Relaxed point defects in Sr4As2O (P4/nmm)

Each is one defect in a periodic cell, named by the atoms that it adds and removes. Nearby atoms may have rearranged, and its site needn't be the most stable one. Unless it was free, the lattice is the bulk crystal's, which may come from another functional.

One O vacancy (As16O7Sr32, atomic moments summing to 0.4 μB), relaxed in r2SCAN:
55
Lattice="10.0036 0 0 0 10.0036 0 0 0 16.1458" pbc="T T T"
As 6.252 1.247 1.822
As 1.251 1.251 1.786
As 1.25 6.248 1.824
As 6.251 6.252 1.777
Sr 3.753 1.252 4.064
Sr 8.748 1.253 4.066
Sr 1.248 3.756 4.065
Sr 6.252 3.753 4.062
Sr 3.75 6.254 4.066
Sr 8.753 6.254 4.061
Sr 1.249 8.753 4.064
Sr 6.251 8.757 4.065
O 3.75 3.754 4.403
O 8.751 3.754 4.404
O 3.75 8.755 4.401
O 8.752 8.755 4.407
As 1.247 1.256 6.142
As 6.247 1.258 6.161
As 1.248 6.26 6.159
As 6.256 6.254 6.168
Sr 3.756 3.749 6.832
Sr 8.747 3.756 6.834
Sr 8.749 8.743 6.837
Sr 3.753 8.751 6.829
Sr 1.248 1.248 9.177
Sr 6.261 1.243 9.267
Sr 1.254 6.25 9.267
Sr 6.242 6.26 9.271
As 3.696 3.695 10.029
As 8.806 3.699 10.022
As 3.708 8.798 10.02
As 8.812 8.807 10.03
O 6.252 1.245 11.723
O 1.25 6.246 11.723
O 6.252 6.247 11.698
Sr 6.253 3.78 12.077
Sr 3.785 6.247 12.084
Sr 8.719 6.249 12.073
Sr 6.254 8.714 12.081
Sr 3.905 1.243 12.168
Sr 8.599 1.249 12.165
Sr 1.247 3.898 12.165
Sr 1.255 8.592 12.169
As 3.775 3.774 14.327
As 8.73 3.773 14.316
As 3.774 8.729 14.32
As 8.727 8.727 14.331
Sr 3.757 1.248 16.11
Sr 8.748 1.251 16.109
Sr 6.253 3.724 16.13
Sr 1.248 3.754 16.107
Sr 8.779 6.248 16.131
Sr 3.725 6.252 16.13
Sr 1.25 8.745 16.113
Sr 6.25 8.777 16.131

One O vacancy (As16O7Sr32, charge +1, atomic moments summing to 0.2 μB), loosely relaxed in r2SCAN:
55
Lattice="10.0036 0 0 0 10.0036 0 0 0 16.1458" pbc="T T T"
Sr 6.252 3.752 0
Sr 3.757 6.248 0.004
Sr 8.75 6.248 -0.001
Sr 6.253 8.744 0.005
As 1.254 1.245 1.787
As 6.255 1.248 1.768
As 1.253 6.25 1.768
As 6.254 6.246 1.794
Sr 3.757 1.251 4.055
Sr 8.748 1.25 4.063
Sr 6.253 3.749 4.056
Sr 1.25 3.758 4.066
Sr 3.748 6.252 4.064
Sr 8.757 6.252 4.056
Sr 1.25 8.748 4.056
Sr 6.252 8.757 4.061
O 3.752 3.751 4.399
O 8.752 3.752 4.401
O 3.752 8.753 4.397
O 8.753 8.752 4.401
As 1.257 1.249 6.116
As 6.258 6.254 6.147
As 6.252 1.254 6.15
As 1.25 6.26 6.151
Sr 3.764 3.744 6.827
Sr 8.74 3.761 6.83
Sr 8.762 8.738 6.83
Sr 3.74 8.755 6.825
Sr 1.241 1.26 9.148
Sr 6.236 6.27 9.235
Sr 6.266 1.237 9.262
Sr 1.259 6.234 9.264
As 3.692 3.686 10.01
As 8.808 3.688 10.013
As 3.708 8.796 10.01
As 8.811 8.81 10.019
O 6.251 6.247 11.678
O 6.253 1.244 11.768
O 1.25 6.247 11.769
Sr 6.251 3.788 12.036
Sr 8.71 6.245 12.038
Sr 3.898 1.242 12.109
Sr 8.607 1.247 12.116
Sr 1.248 3.89 12.114
Sr 3.792 6.242 12.053
Sr 1.255 8.601 12.109
Sr 6.254 8.705 12.056
As 3.77 3.766 14.328
As 8.736 3.764 14.326
As 3.77 8.732 14.329
As 8.734 8.729 14.323
Sr 3.739 1.247 16.122
Sr 8.769 1.245 16.127
Sr 1.249 3.733 16.127
Sr 1.249 8.762 16.119

One O vacancy (As32O15Sr64, charge +2), relaxed in r2SCAN:
111
Lattice="10.0036 10.0036 0 -10.0036 10.0036 0 0 0 16.1458" pbc="T T T"
Sr -1.237 1.253 0.048
Sr -3.744 3.749 0.002
Sr 1.254 3.744 0.049
Sr -1.243 6.249 0.002
Sr 3.75 6.249 0
Sr -6.254 6.259 0.003
Sr -8.75 8.766 0.048
Sr -3.753 8.76 0.003
Sr 1.254 8.753 0.003
Sr 6.26 8.76 0.004
Sr -6.259 11.257 0.048
Sr -1.249 11.256 0.003
Sr 3.757 11.256 0.002
Sr -3.753 13.752 0
Sr 1.254 13.759 0.002
Sr -1.243 16.262 0.004
As 1.254 1.253 1.832
As -3.749 6.254 1.785
As 1.254 6.258 1.795
As 6.255 6.254 1.784
As -3.745 11.256 1.795
As 1.254 11.256 1.781
As 6.252 11.256 1.795
As 1.253 16.254 1.795
Sr -3.751 3.753 4.083
Sr 1.255 3.763 4.106
Sr -6.249 6.251 4.084
Sr -1.247 6.257 4.083
Sr 3.754 6.257 4.081
Sr -3.745 8.755 4.084
Sr 1.254 8.758 4.076
Sr 6.253 8.755 4.085
Sr -6.24 11.257 4.103
Sr -1.244 11.256 4.076
Sr 3.751 11.256 4.076
Sr 8.747 11.256 4.102
Sr -3.745 13.757 4.081
Sr 1.254 13.754 4.076
Sr -1.248 16.255 4.084
Sr 1.254 18.749 4.101
O -1.25 3.755 4.42
O 3.757 3.756 4.42
O -6.247 8.752 4.419
O -1.248 8.754 4.394
O 3.755 8.754 4.395
O 8.755 8.753 4.418
O -1.248 13.757 4.394
O 3.755 13.757 4.396
As -8.751 11.254 6.135
As -3.748 6.252 6.172
As 1.254 6.256 6.167
As 6.253 6.252 6.172
As -3.747 11.256 6.166
As 1.254 11.256 6.158
As 6.253 11.256 6.167
As 1.253 16.255 6.166
Sr -1.237 8.764 6.832
Sr 3.745 8.763 6.832
Sr -1.24 13.746 6.832
Sr 3.748 13.749 6.833
Sr -1.265 18.739 6.849
Sr -1.276 3.78 6.852
Sr -6.224 8.73 6.851
Sr -6.216 13.787 6.853
Sr 1.258 1.26 9.111
Sr -3.749 6.258 9.265
Sr 1.253 6.319 9.272
Sr 6.273 6.272 9.265
Sr -3.681 11.253 9.271
Sr 1.255 11.257 9.287
Sr 6.191 11.254 9.272
Sr 1.253 16.191 9.271
As -1.259 8.744 9.988
As 3.769 8.745 9.986
As -1.258 13.769 9.986
As 3.768 13.769 9.987
As -1.135 3.642 10.068
As 3.637 3.638 10.069
As -6.358 8.865 10.067
As 8.865 8.864 10.066
O -3.746 6.256 11.721
O 6.258 6.255 11.721
O 1.255 11.257 11.746
O 1.255 6.297 11.762
O -3.707 11.257 11.761
O 6.218 11.257 11.764
O 1.255 16.218 11.763
Sr -3.777 3.781 12.062
Sr 1.254 3.998 12.138
Sr -6.221 6.224 12.062
Sr -1.273 6.287 12.061
Sr 3.783 6.285 12.056
Sr -3.715 8.729 12.064
Sr 6.225 8.729 12.067
Sr 1.256 8.776 12.083
Sr -6.006 11.256 12.136
Sr -1.227 11.257 12.082
Sr 3.737 11.257 12.082
Sr 8.516 11.256 12.134
Sr 1.256 13.738 12.083
Sr -3.717 13.785 12.057
Sr -1.272 16.226 12.066
Sr 1.254 18.517 12.134
As -1.22 3.726 14.347
As 3.728 3.727 14.345
As -1.254 8.749 14.346
As 3.762 8.747 14.345
As -6.277 8.783 14.347
As 8.783 8.782 14.347
As -1.254 13.764 14.344
As 3.762 13.766 14.345
